Relaxed structures: amorphous As50In10Ge8Se32

A learned potential made each cell by melting and quenching, and DFT then relaxed it at 0 K.

A cell of the glass, with its volume free (50 As, 8 Ge, 10 In and 32 Se atoms), relaxed in r2SCAN+rVV10:
100
Lattice="13.9044 0 0 0 13.9044 0 0 0 13.9044" pbc="T T T"
As 13.397 7.043 0.247
Ge 11.644 8.768 0.183
As 9.548 7.428 0.699
Se 2.859 11.903 0.744
Ge 8.371 1.146 0.771
As 1.55 1.944 0.796
As 11.999 5.077 0.846
Ge 0.43 4.177 0.977
Se 8.615 3.475 1.346
As 4.594 3.946 1.267
As 6.847 12.029 1.52
As 6.199 0.465 1.744
As 10.253 13.722 1.707
Se 12.182 10.473 1.813
Se 2.114 8.454 1.963
In 0.856 10.67 2.112
Ge 5.854 8.673 2.193
As 8.334 8.713 2.446
As 6.606 3.6 2.648
As 8.979 11.853 2.713
As 4.577 6.718 3.04
Se 1.498 1.2 3.062
As 5.345 11.02 3.213
In 3.346 13.179 3.199
Se 12.283 2.401 3.307
Se 0.987 4.641 3.258
In 3.305 3.233 3.655
In 0.605 7.245 3.696
As 8.629 6.72 3.881
Se 11.944 6.848 3.877
As 10.592 0.902 3.951
As 6.927 1.352 3.971
As 6.454 5.579 4.205
As 11.863 12.624 4.397
Se 1.629 11.586 4.591
Se 4.766 0.951 4.912
In 11.784 4.412 4.919
As 8.235 12.729 4.91
As 10.477 9.524 4.967
Se 6.563 11.011 5.294
Se 9.184 3.995 5.377
Ge 3.694 6.935 5.392
Se 1.666 7.983 5.939
As 8.651 8.129 5.935
Ge 13.868 12.906 5.854
As 3.259 4.591 6.005
As 10.231 11.746 6.121
Se 1.157 0.993 6.36
As 5.396 8.043 6.775
As 11.991 8.566 6.751
As 5.459 3.984 6.854
Se 13.348 4.407 7.03
As 10.324 6.745 7.162
Se 11.34 0.912 7.489
In 9.425 2.796 7.582
Ge 13.376 2.151 7.661
As 6.325 6.069 7.913
Se 13.621 11.682 7.926
Se 7.638 1.042 8.27
Se 3.317 11.169 8.522
As 4.041 3.073 8.697
As 4.282 7.155 8.816
Se 11.14 9.589 8.79
Se 7.513 11.344 8.832
As 9.368 7.984 9.132
As 1.505 12.698 9.18
In 5.347 12.68 9.252
As 5.676 1.452 9.552
Se 10.743 3.799 9.612
Se 0.176 1.874 9.908
Se 10.742 12.741 10.439
In 11.6 1.341 10.544
As 4.134 4.726 10.542
As 5.748 8.293 10.475
Se 1.181 8.068 10.695
As 6.642 4.623 10.982
In 4.062 10.232 11.051
As 10.298 6.939 11.22
In 7.998 12.252 11.229
As 0.617 11.776 11.396
As 9.584 4.624 11.563
Ge 6.21 2.363 11.857
As 0.267 6.21 11.916
Se 11.875 9.716 11.916
Se 5.322 12.437 11.918
As 2.74 3.33 12.048
Se 8.228 1.083 12.211
As 1.767 9.793 12.263
As 11.864 4.115 12.509
As 8.356 7.841 12.501
As 4.826 7.213 12.551
As 11.318 11.951 12.665
As 2.126 13.297 12.746
As 6.835 5.893 13.121
Se 11.348 1.908 13.176
As 2.108 5.356 13.438
Se 9.098 11.29 13.378
As 4.329 2.048 13.508
Se 0.131 0.423 13.559
Se 5.458 9.22 13.799

A cell of the glass, with its volume free (50 As, 8 Ge, 10 In and 32 Se atoms), relaxed in r2SCAN+rVV10:
100
Lattice="13.9143 0 0 0 13.9143 0 0 0 13.9143" pbc="T T T"
As 8.596 3.735 0.04
Se 7.017 12.651 0.154
As 2.476 10.773 0.281
As 10.644 0.559 0.764
As 1.098 7.01 0.896
Se 4.878 5.317 1.221
As 5.458 2.977 1.419
Se 12.251 3.532 1.514
Se 3.883 13.68 1.458
As 12.467 6.886 1.643
As 7.27 8.834 1.565
As 3.138 2.069 1.664
As 12.048 9.294 1.719
As 9.855 2.791 1.864
Se 5.082 9.725 1.913
In 10.037 12.172 2.241
Se 0.371 0.235 2.611
As 0.087 10.377 2.671
As 2.495 7.36 2.873
In 6.392 11.888 2.872
Se 9.589 6.229 3.035
Se 8.423 10.098 3.256
Se 8.174 13.871 3.358
In 13.047 2.214 3.681
Se 1.889 5.225 3.81
As 5.396 2.558 3.886
As 2.832 11.583 3.877
As 11.812 6.085 3.98
As 0.601 8.451 4.021
In 4.337 4.856 4.59
Se 6.077 6.808 4.605
Se 11.436 11.743 4.641
As 1.747 13.704 4.576
Se 7.571 3.12 4.671
Ge 8.01 5.481 4.735
Se 4.869 12.208 5.028
Se 10.768 1.851 5.052
Ge 1.966 9.837 5.449
In 9.502 13.262 5.588
As 11.845 8.048 5.652
Se 13.772 3.58 5.924
In 13.611 12.682 5.891
Se 9.509 8.181 6.197
Ge 5.681 10.042 6.339
Se 3.459 8.251 6.409
Se 8.117 11.184 6.681
As 9.207 5.875 6.853
Ge 12.131 2.145 6.969
Se 3.658 4.584 7.336
Se 0.705 10.628 7.286
As 5.084 0.76 7.468
As 2.654 0.275 7.675
In 1.767 2.757 7.685
As 12.221 6.731 7.797
Se 13.061 0.264 8.011
As 8.701 2.308 8.043
As 5.523 3.175 7.986
As 7.053 6.003 8.071
Se 9.496 0.016 8.286
As 0.614 7.385 8.447
Se 4.783 11.27 8.36
As 7.353 12.463 8.534
Se 10.854 3.324 8.602
In 3.03 9.377 8.811
As 7.032 8.321 8.85
As 12.623 8.805 9.117
As 9.262 9.148 9.59
As 5.172 0.282 9.942
Se 0.419 3.408 9.871
As 2.687 0.33 10.182
Ge 7.903 5.09 10.184
Ge 0.736 5.71 10.224
As 7.894 2.636 10.426
As 5.419 2.7 10.433
As 7.954 11.083 10.486
As 10.179 5.665 10.7
Se 12.408 11.99 10.707
As 2.269 11.877 10.86
Se 3.064 5.778 11.017
As 6.124 8.127 11.147
As 3.568 8.178 11.209
Ge 12.093 8.162 11.475
In 9.936 12.572 11.46
As 11.361 2.195 11.841
As 9.664 7.856 11.76
Se 6.402 5.855 11.87
Se 13.254 6.108 12.108
As 4.171 11.215 12.352
As 9.319 0.982 12.633
As 10.604 4.467 12.872
Ge 1.45 8.793 13.045
As 12.866 11.969 13.027
As 1.305 12.612 13.009
As 4.907 13.476 13.178
As 13.021 9.531 13.337
Se 2.174 2.551 13.43
As 7.522 10.299 13.447
In 2.676 5.076 13.743
Se 9.814 10.836 13.695
As 12.704 1.518 13.803

A cell of the glass, with its volume free (50 As, 8 Ge, 10 In and 32 Se atoms), relaxed in r2SCAN+rVV10:
100
Lattice="13.8756 0 0 0 13.8756 0 0 0 13.8756" pbc="T T T"
Se 2.696 4.734 0.081
Ge 3.629 7.235 0.424
Ge 12.863 7.241 0.483
Se 8.882 4.262 0.683
As 6.601 12.666 0.786
Se 8.277 0.483 1.086
Se 5.218 9.783 1.245
Se 13.464 3.553 1.37
Se 5.639 6.06 1.56
Ge 6.863 8.13 1.715
Se 10.971 8.19 1.673
Se 0.725 7.762 1.987
In 10.983 3.761 2.219
As 2.703 12.693 2.276
In 1.357 5.258 2.433
In 7.606 2.631 2.515
Ge 5.025 13.491 2.492
As 1.396 0.902 2.572
As 13.085 13.551 2.833
Se 5.063 1.943 3.025
Se 13.802 11.264 2.986
In 11.569 10.098 3.522
Se 8.987 10.531 3.557
As 8.35 8.195 3.712
Se 9.999 1.943 3.896
Se 10.962 5.568 4.056
As 2.868 4.037 4.227
Se 7.422 4.467 4.448
Se 5.895 12.342 4.394
As 3.381 7.195 4.687
As 1.927 1.826 4.904
Ge 13 0.039 5.263
As 9.62 3.979 5.253
As 6.543 8.866 5.313
As 2.406 9.366 5.45
As 13.481 2.447 5.52
Se 0.017 6.164 5.543
As 5.945 1.723 5.709
As 4.504 13.607 5.904
As 5.423 6.786 6.007
Se 10.943 12.924 6
As 2.258 5.488 6.119
Se 12.09 9.227 6.05
Ge 0.446 8.278 6.553
Se 0.557 12.536 6.644
As 4.517 3.266 7.049
As 7.846 0.458 7.237
As 4.03 9.933 7.245
Ge 12.392 11.424 7.165
As 9.726 6.914 7.337
Ge 7.985 8.69 7.303
Se 8.692 10.943 7.342
As 11.819 4.386 7.793
As 5.887 13.027 7.887
As 2.847 1.608 7.96
As 13.348 2.396 8.032
As 8.097 5.101 8.08
As 4.471 7.682 8.142
As 9.731 3.164 8.456
As 2.169 10.654 8.706
Se 0.474 7.498 8.824
As 1.502 3.569 8.912
As 5.989 2.964 9.035
Se 11.796 10.502 9.243
As 6.603 8.268 9.306
As 4.77 0.814 9.451
As 8.75 13.632 9.506
As 10.346 7.314 9.714
Se 11.036 0.239 9.756
As 8.667 11.058 9.82
As 12.004 5.397 10.058
As 6.18 10.615 10.076
As 3.015 12.443 10.224
As 1.755 8.923 10.344
As 8.492 5.745 10.464
Se 0.811 13.27 10.503
As 10.115 3.905 10.793
As 4.47 3.872 10.878
In 13.773 10.776 10.957
Se 7.673 1.135 11.109
As 0.81 2.96 11.264
As 3.037 1.876 11.403
Se 4.568 7.285 11.918
Se 12.341 8.042 12.142
As 1.084 5.281 12.23
In 11.191 13.15 12.263
In 5.955 9.523 12.533
Se 6.074 3.419 12.609
As 3.487 11.616 12.588
As 5.318 13.359 12.614
In 6.681 5.939 12.768
Se 9.137 11.583 12.781
In 9.314 2.178 12.917
As 12.755 4.968 13.406
In 10.897 9.837 13.441
Se 12.967 11.512 13.363
Se 8.129 8.089 13.473
Se 11.654 1.406 13.59
As 3.779 1.22 13.672
As 2.043 13.3 13.79

A cell of the glass, with its volume free (50 As, 8 Ge, 10 In and 32 Se atoms), relaxed in r2SCAN+rVV10:
100
Lattice="13.8832 0 0 0 13.8832 0 0 0 13.8832" pbc="T T T"
Se 7.744 12.646 0.026
Se 7.961 4.516 0.111
Se 5.227 9.224 0.104
Se 4.089 12.97 0.095
As 12.184 7.047 0.155
Ge 1.951 7.123 0.64
Se 11.467 10.261 0.924
As 12.442 3.533 1.173
In 5.712 5.381 1.228
As 4.18 7.583 1.615
As 13.773 7.756 1.889
Se 2.083 10.487 1.974
Se 3.935 2.176 2.058
As 8.041 9.634 2.089
Se 0.255 13.67 2.127
As 9.803 1.921 2.163
As 0.843 3.904 2.174
As 7.889 13.184 2.321
In 13.437 11.081 2.539
Ge 2.799 12.883 2.505
As 11.403 5.303 2.597
As 7.407 1.729 2.748
As 10.283 13.466 2.991
As 7.203 7.464 3.053
As 6.485 11.283 3.175
As 5.176 3.777 3.339
As 13.724 5.825 3.466
Se 3.274 5.324 3.751
As 9.597 9.882 4.041
As 10.486 3.482 4.057
As 5.404 8.488 4.427
Se 5.129 0.333 4.811
As 8.858 7.648 4.944
Se 8.489 4.185 4.998
Se 12.784 11.266 5.072
Se 1.32 1.379 5.175
As 2.371 9.513 5.173
As 7.785 11.092 5.332
Se 2.289 11.951 5.348
As 9.703 13.503 5.348
In 7.699 1.455 5.417
Ge 0.192 3.595 5.358
As 4.604 6.36 5.478
As 4.697 12.149 5.835
As 11.888 0.568 6.136
Se 12.481 7.578 6.082
Ge 0.053 9.468 6.096
As 11.712 3.037 6.156
As 7.084 8.837 6.253
As 2.477 6.83 6.661
As 4.492 3.764 6.884
Ge 1.62 1.531 7.507
As 3.002 9.093 7.577
Se 9.868 10.31 7.768
As 0.992 3.854 7.897
As 6.674 4.215 7.899
As 7.048 1.787 8.02
As 4.018 1.433 8.062
As 4.197 12.771 8.18
As 10.739 0.244 8.297
As 3.045 5.116 8.403
Se 0.809 9.787 8.368
As 9.369 2.257 8.621
In 12.117 7.234 8.619
Se 9.534 6.48 8.681
Se 6.421 12.53 8.881
Se 0.477 0.105 9.027
As 11.167 11.503 9.348
As 11.961 3.497 9.607
Se 6.288 9.072 9.748
In 9.007 8.96 9.93
As 12.348 1.015 10.033
Se 0.249 6.447 10.062
Se 3.759 2.294 10.243
As 0.341 4.088 10.312
Ge 6.687 4.399 10.402
Se 11.837 9.226 10.437
Se 3.503 11.105 10.611
Ge 8.939 5.461 10.835
As 5.828 11.204 10.892
Se 9.321 11.683 10.921
As 9.294 1.748 11.055
As 6.861 2.075 11.191
Se 4.894 5.586 11.428
As 10.574 3.79 11.711
In 6.161 7.738 12.042
Se 8.82 7.463 12.249
Se 0.301 11.754 12.297
Se 1.865 8.338 12.445
In 3.265 1.055 12.521
Se 0.755 1.665 12.714
In 13.156 9.212 12.781
As 13.151 4.978 13.139
In 2.809 10.767 13.199
In 10.235 12.084 13.397
Se 11.423 0.46 13.479
As 6.968 2.334 13.65
Ge 13.657 13.649 13.66
As 4.572 3.067 13.808
As 1.641 4.808 13.881

A cell of the glass, with its volume free (50 As, 8 Ge, 10 In and 32 Se atoms), relaxed in r2SCAN+rVV10:
100
Lattice="13.9651 0 0 0 13.9651 0 0 0 13.9651" pbc="T T T"
Se 1.133 2.975 0.314
As 8.863 3.632 0.369
Se 3.708 8.966 0.382
As 13.847 13.6 0.409
As 1.295 11.612 0.52
Se 11.588 12.739 0.635
In 12.557 3.835 0.739
As 3.884 1.216 1.001
Ge 13.75 9.888 1.43
Se 7.779 12.777 1.402
Se 3.112 6.129 1.813
Se 6.88 9.176 1.763
As 11.527 10.753 1.951
As 5.87 2.261 2.098
As 4.361 13.039 2.12
Se 12.092 5.954 2.208
Se 11.517 2.062 2.343
As 2.127 2.203 2.426
As 7.112 5.567 2.371
In 0.708 6.83 2.363
As 9.09 2.459 2.54
As 0.558 0.266 2.775
As 2.106 12.274 2.783
As 8.053 10.938 2.934
As 5.238 4.282 3.432
Se 0.586 9.131 3.526
Ge 6.807 7.65 3.627
As 8.863 4.535 3.879
As 4.34 10.075 4.049
As 12.492 11.825 3.959
As 10.634 13.466 4.093
As 12.336 4.69 4.33
Se 0.836 5.068 4.51
As 6.293 11.504 4.667
As 4.673 7.766 4.903
Se 8.53 8.252 5.163
As 6.878 4.019 5.278
Se 4.176 1.611 5.574
Se 11.665 6.552 5.635
As 11.459 10.222 5.585
As 6.598 1.592 5.678
As 9.579 11.861 5.696
Se 2.958 10.871 5.881
In 0.545 13.526 5.878
As 11.61 0.586 6.1
As 10.004 2.51 6.176
As 7.512 10.156 6.351
Se 0.609 2.436 6.547
In 0.2 6.124 6.856
As 5.578 8.669 7.017
Se 0.314 8.678 7.296
In 3.061 3.016 7.466
In 10.33 5.004 7.591
As 12.482 11.338 7.553
Se 3.157 5.699 7.678
As 10.584 12.944 7.716
As 3.345 9.415 7.809
Se 6.607 1.9 8.056
As 9.009 1.622 8.205
Se 5.918 12.215 8.392
Se 2.023 13.139 8.493
As 10.146 8.068 8.706
Ge 0.075 2.745 8.835
Se 13.095 4.933 8.942
As 7.044 5.216 9.097
Ge 6.512 7.634 9.123
Ge 3.734 11.514 9.146
As 11.625 9.995 9.504
Se 12.58 1.04 9.571
As 13.525 8.409 9.563
As 8.22 9.32 9.717
Se 2.195 2.638 9.938
As 9.836 3.09 10.037
Ge 3.623 5.879 10.045
Se 4.618 8.004 10.536
As 1.262 9.99 10.457
As 5.262 4.15 10.592
Ge 6.625 12.698 10.605
As 8.967 13.287 10.815
As 1.339 13.594 10.795
As 10.39 6.817 10.885
As 8.613 5.079 10.981
Se 13.834 11.711 11.341
Se 4.978 0.29 11.396
As 8.34 1.623 11.442
As 3.442 12.423 11.525
Se 1.74 5.998 11.553
As 8.617 8.235 11.956
Se 6.37 10.762 12.039
Ge 12.221 1.472 12.111
Se 12.378 3.881 12.142
In 1.89 8.555 12.598
As 5.633 5.014 12.893
Se 10.221 9.74 12.895
In 8.696 11.833 13.105
Se 9.654 1.473 13.434
In 3.046 4.814 13.593
As 6.558 2.867 13.774
Se 13.601 8.016 13.899
In 4.454 11.398 13.936

A cell of the glass, with its volume free (50 As, 8 Ge, 10 In and 32 Se atoms), relaxed in r2SCAN+rVV10:
100
Lattice="13.859 0 0 0 13.859 0 0 0 13.859" pbc="T T T"
Se 11.48 0.476 0.015
As 2.514 7.801 0.116
As 0.568 6.198 0.388
As 5.47 5.176 0.56
Ge 0.873 1.396 0.846
As 11.384 3.248 0.824
As 2.54 11.994 0.765
Se 10.796 5.75 0.896
Se 12.878 10.906 1.063
As 6.545 11.737 1.084
Se 8.264 13.432 1.148
As 8.129 7.293 1.156
Ge 3.95 3.386 1.335
Ge 12.538 7.435 1.348
As 9.477 9.421 1.281
Se 5.612 1.679 1.463
As 4.168 6.827 1.767
In 10.68 12.374 1.787
As 6.039 8.486 1.99
As 13.489 3.111 2.174
As 3.554 10.425 2.291
Se 1.979 13.756 2.361
As 9.629 2.693 2.597
Se 7.86 4.297 2.96
As 1.334 5.888 3.408
As 8.775 6.522 3.429
Ge 3.098 4.136 3.617
Se 12.226 7.813 3.635
In 12.874 10.338 3.701
As 4.51 12.131 3.932
As 12.688 1.709 4.034
As 1.762 9.918 3.952
As 6.699 7.758 4.294
As 7.906 9.993 4.305
Se 11.153 12.142 4.302
As 8.535 0.099 4.488
As 2.802 7.656 4.542
As 10.827 3.208 4.647
Se 2.357 2.239 4.91
As 6.353 1.207 4.972
Se 4.876 4.923 4.95
As 13.769 5.247 5.323
Se 2.609 11.639 5.475
As 6.028 11.051 5.552
As 0.206 2.828 5.753
As 9.734 1.532 6.137
As 7.128 13.154 6.341
As 7.62 2.834 6.396
Se 10.929 8.202 6.495
Ge 8.954 9.535 6.486
As 1.86 7.944 6.792
Se 13.458 11.274 6.909
As 1.642 5.515 7.039
Se 4.194 8.207 7.337
In 4.053 4.119 7.482
As 13.083 13.609 7.531
Se 9.442 11.501 7.832
Se 4.601 1.592 7.881
Se 10.632 4.531 7.882
Se 7.525 8.199 7.904
Se 1.5 0.397 7.986
In 3.694 10.644 8.082
In 11.658 10.049 8.291
As 6.893 1.678 8.492
Se 5.981 5.45 8.689
In 9.691 6.766 8.723
As 0.364 4.841 9.014
Se 5.748 11.614 9.46
As 1.495 11.038 9.619
In 8.037 10.139 9.84
As 7.018 3.717 9.911
Se 2.423 4.024 9.855
As 0.019 7.173 9.904
As 12.241 13.249 9.903
Se 10.333 0.921 9.965
As 2.115 13.395 10.169
In 10.787 3.606 10.306
As 2.428 7.659 10.285
Se 10.59 8.733 10.281
As 0.105 0.797 10.954
Se 9.139 5.528 11.26
As 5.065 3.398 11.418
Se 6.47 0.282 11.645
As 2.197 9.764 11.604
In 4.723 10.632 11.742
Se 12.925 3.816 11.794
Se 9.418 11.525 11.843
Ge 13.127 6.186 12.032
As 5.141 5.77 12.072
As 2.68 6.029 12.108
Se 6.792 8.864 12.071
In 9.025 0.287 12.353
As 10.739 6.892 12.463
Ge 6.405 2.195 13.084
Se 8.692 2.807 13.186
As 13.66 13.586 13.187
Ge 8.006 10.43 13.432
Se 2.417 2.713 13.458
As 4.758 12.689 13.485
As 11.546 9.175 13.749
